Relaxed crystal structures

Sc4TeSe3 (Pmmm), relaxed in r2SCAN:
{"group": "Pmmm", "cell": {"a": 3.934, "b": 5.59, "c": 7.893}, "sites": [["Sc", "1a", 0, 0, 0], ["Sc", "1c", 0, 0, 0.5], ["Sc", "2t", 0.5, 0.5, 0.277], ["Te", "1e", 0, 0.5, 0], ["Se", "1g", 0, 0.5, 0.5], ["Se", "2s", 0.5, 0, 0.2516]]}

Sc2OsSn (P4/mmm), relaxed in r2SCAN:
{"group": "P4/mmm", "cell": {"a": 3.214, "c": 7.704}, "sites": [["Sc", "2g", 0, 0, 0.2019], ["Os", "1c", 0.5, 0.5, 0], ["Sn", "1d", 0.5, 0.5, 0.5]]}

Sc5TeSe4 (Immm), relaxed in r2SCAN:
{"group": "Immm", "cell": {"a": 3.916, "b": 5.567, "c": 19.623}, "sites": [["Sc", "2a", 0, 0, 0], ["Sc", "4i", 0, 0, 0.199], ["Sc", "4i", 0, 0, 0.3886], ["Te", "2d", 0.5, 0, 0.5], ["Se", "4j", 0.5, 0, 0.1003], ["Se", "4j", 0.5, 0, 0.2955]]}

ScTcGe2 (Immm), relaxed in r2SCAN:
{"group": "Immm", "cell": {"a": 5.304, "b": 8.262, "c": 18.146}, "sites": [["Sc", "4i", 0, 0, 0.1418], ["Sc", "8l", 0, 0.2564, 0.407], ["Tc", "4g", 0, 0.2502, 0], ["Tc", "8k", 0.25, 0.25, 0.25], ["Ge", "4e", 0.2634, 0, 0], ["Ge", "4f", 0.2689, 0.5, 0], ["Ge", "4i", 0, 0, 0.3025], ["Ge", "4j", 0.5, 0, 0.1972], ["Ge", "8l", 0, 0.3481, 0.1351]]}
